Relaxed structures: Im-3m Li(110) on Pnma Pt3Ge2(001)

11 cells of Li(110) on 1 of Pt3Ge2(001), with [3-3-1] along [010]; the film is strained by +1.2% and −2.1% in the plane and +0.7% along its normal. The learned potential PET-MAD placed the film on the substrate, for up to three pairs of terminations. DFT then relaxed up to 6 Å on each side of the interface, with the rest of the substrate held and the rest of the film rigid, and the same atoms of each slab alone.

The interface (Ge32Li55Pt48), relaxed in r2SCAN+rVV10:
135
Lattice="7.5684 0 0 0 12.2836 0 0 0 38.4" pbc="T T F"
Ge 3.711 9.257 6.77
Pt 5.719 9.594 8.192
Pt 1.859 8.842 8.342
Ge 3.654 3.029 8.4
Pt 4.182 7.293 8.388
Ge 1.828 6.392 8.456
Pt 7.119 7.311 8.482
Pt 3.398 11.146 8.461
Ge 5.746 12.048 8.489
Pt 0.437 11.117 8.561
Pt 3.335 5.029 9.885
Ge 1.881 0.149 10.028
Pt 4.246 1.113 9.952
Pt 7.089 1.144 10.049
Pt 5.679 3.5 9.95
Pt 0.48 4.994 9.987
Ge 5.692 6 9.959
Ge 3.894 9.206 10.026
Ge 7.457 9.206 10.056
Pt 1.892 2.641 10.175
Pt 1.894 8.754 11.589
Ge 3.929 3.109 11.724
Ge 7.438 3.118 11.713
Ge 1.886 6.193 11.735
Pt 4.23 7.226 11.716
Pt 3.347 11.169 11.741
Pt 7.111 7.239 11.772
Pt 0.458 11.163 11.791
Ge 5.688 12.175 11.78
Pt 5.673 9.631 11.862
Pt 1.892 2.667 13.233
Ge 1.892 0.116 13.434
Pt 4.225 1.121 13.449
Pt 7.128 1.121 13.449
Pt 0.449 5.053 13.478
Pt 3.336 5.053 13.478
Ge 5.676 6.065 13.476
Ge 0.196 9.159 13.462
Ge 3.589 9.159 13.462
Pt 5.676 3.502 13.655
Pt 5.676 9.644 14.983
Ge 0.196 3.018 15.176
Ge 3.589 3.018 15.176
Ge 1.892 6.258 15.204
Pt 4.225 7.263 15.189
Pt 7.128 7.263 15.189
Pt 0.449 11.195 15.16
Pt 3.336 11.195 15.16
Ge 5.676 12.206 15.162
Pt 1.892 8.809 15.405
Pt 5.668 3.46 16.685
Ge 1.899 0.073 16.933
Pt 4.227 1.094 16.874
Pt 7.135 1.08 16.922
Pt 0.407 5.043 16.861
Pt 3.358 5.02 16.861
Ge 5.646 6.036 16.892
Ge 3.898 9.239 16.925
Ge 7.43 9.262 16.889
Pt 1.884 2.65 17.052
Ge 1.9 6.233 18.508
Pt 1.875 8.79 18.459
Ge 5.659 12.14 18.545
Ge 3.926 3.081 18.6
Ge 7.404 3.165 18.563
Pt 7.122 7.22 18.605
Pt 3.326 11.133 18.63
Pt 4.226 7.291 18.651
Pt 5.661 9.624 18.674
Pt 0.438 11.16 18.707
Pt 1.86 2.685 20.061
Pt 4.285 1.061 20.214
Pt 7.14 1.143 20.156
Pt 3.347 5.026 20.172
Ge 1.932 0.19 20.288
Pt 0.44 5.117 20.272
Ge 5.631 6.062 20.334
Ge 0.027 9.118 20.265
Pt 5.653 3.453 20.447
Li 2.233 7.343 20.761
Li 2.408 10.035 20.796
Li 4.982 8.463 21.024
Li 5.981 11.217 20.964
Li 7.38 7.026 21.942
Li 3.464 2.858 22.013
Ge 0.149 3.256 21.985
Li 5.748 1.501 22.246
Li 2.039 5.071 22.301
Li 3.568 12.025 22.292
Li 0.851 0.719 22.435
Li 5.176 5.033 22.473
Li 0.069 9.671 22.923
Li 2.396 7.911 24.185
Li 4.722 10.159 24.29
Li 1.276 2.582 24.402
Li 6.132 3.266 24.395
Li 5.425 7.207 24.362
Li 0.359 5.548 24.525
Li 1.929 11.267 24.615
Li 6.63 0.084 24.661
Li 3.884 1.322 24.702
Li 3.46 4.664 24.779
Li 1.614 0.716 26.964
Li 6.43 1.832 26.964
Li 3.678 2.949 26.964
Li 0.926 4.066 26.964
Li 5.742 5.182 26.964
Li 2.99 6.299 26.964
Li 0.238 7.416 26.964
Li 5.054 8.532 26.964
Li 2.302 9.649 26.964
Li 7.118 10.766 26.964
Li 4.366 11.882 26.964
Li 6.774 0.159 29.393
Li 4.022 1.276 29.393
Li 1.27 2.393 29.393
Li 6.086 3.509 29.393
Li 3.334 4.626 29.393
Li 0.582 5.743 29.393
Li 5.398 6.859 29.393
Li 2.646 7.976 29.393
Li 7.462 9.093 29.393
Li 4.71 10.21 29.393
Li 1.958 11.326 29.393
Li 1.61 0.717 31.768
Li 6.426 1.834 31.768
Li 3.674 2.951 31.768
Li 0.922 4.067 31.768
Li 5.738 5.184 31.768
Li 2.986 6.301 31.768
Li 0.234 7.417 31.768
Li 5.05 8.534 31.768
Li 2.298 9.651 31.768
Li 7.114 10.768 31.768
Li 4.362 11.884 31.768

The strained slab of Im-3m Li(110) alone (Li55), relaxed in r2SCAN+rVV10:
55
Lattice="7.5684 0 0 0 12.2836 0 0 0 23.04" pbc="T T F"
Li 1.415 0.672 6.745
Li 3.481 2.91 6.695
Li 2.784 6.256 6.71
Li 0.029 7.38 6.749
Li 4.848 8.492 6.744
Li 2.091 9.613 6.73
Li 4.165 11.835 6.726
Li 6.228 1.78 6.768
Li 0.723 4.012 6.767
Li 5.548 5.137 6.75
Li 6.911 10.727 6.764
Li 6.696 0.132 9.14
Li 3.945 1.257 9.095
Li 1.192 2.36 9.124
Li 6.01 3.489 9.129
Li 3.246 4.596 9.088
Li 0.5 5.721 9.119
Li 5.312 6.837 9.123
Li 2.563 7.949 9.103
Li 7.377 9.063 9.126
Li 4.624 10.189 9.114
Li 1.872 11.297 9.118
Li 1.614 0.701 11.541
Li 6.43 1.818 11.541
Li 3.678 2.934 11.541
Li 0.926 4.051 11.541
Li 5.742 5.168 11.541
Li 2.99 6.285 11.541
Li 0.238 7.401 11.541
Li 5.054 8.518 11.541
Li 2.302 9.635 11.541
Li 7.118 10.751 11.541
Li 4.366 11.868 11.541
Li 6.774 0.145 13.97
Li 4.022 1.262 13.97
Li 1.27 2.378 13.97
Li 6.086 3.495 13.97
Li 3.334 4.612 13.97
Li 0.582 5.728 13.97
Li 5.398 6.845 13.97
Li 2.646 7.962 13.97
Li 7.462 9.078 13.97
Li 4.71 10.195 13.97
Li 1.958 11.312 13.97
Li 1.61 0.703 16.345
Li 6.426 1.819 16.345
Li 3.674 2.936 16.345
Li 0.922 4.053 16.345
Li 5.738 5.17 16.345
Li 2.986 6.286 16.345
Li 0.234 7.403 16.345
Li 5.05 8.52 16.345
Li 2.298 9.636 16.345
Li 7.114 10.753 16.345
Li 4.362 11.87 16.345
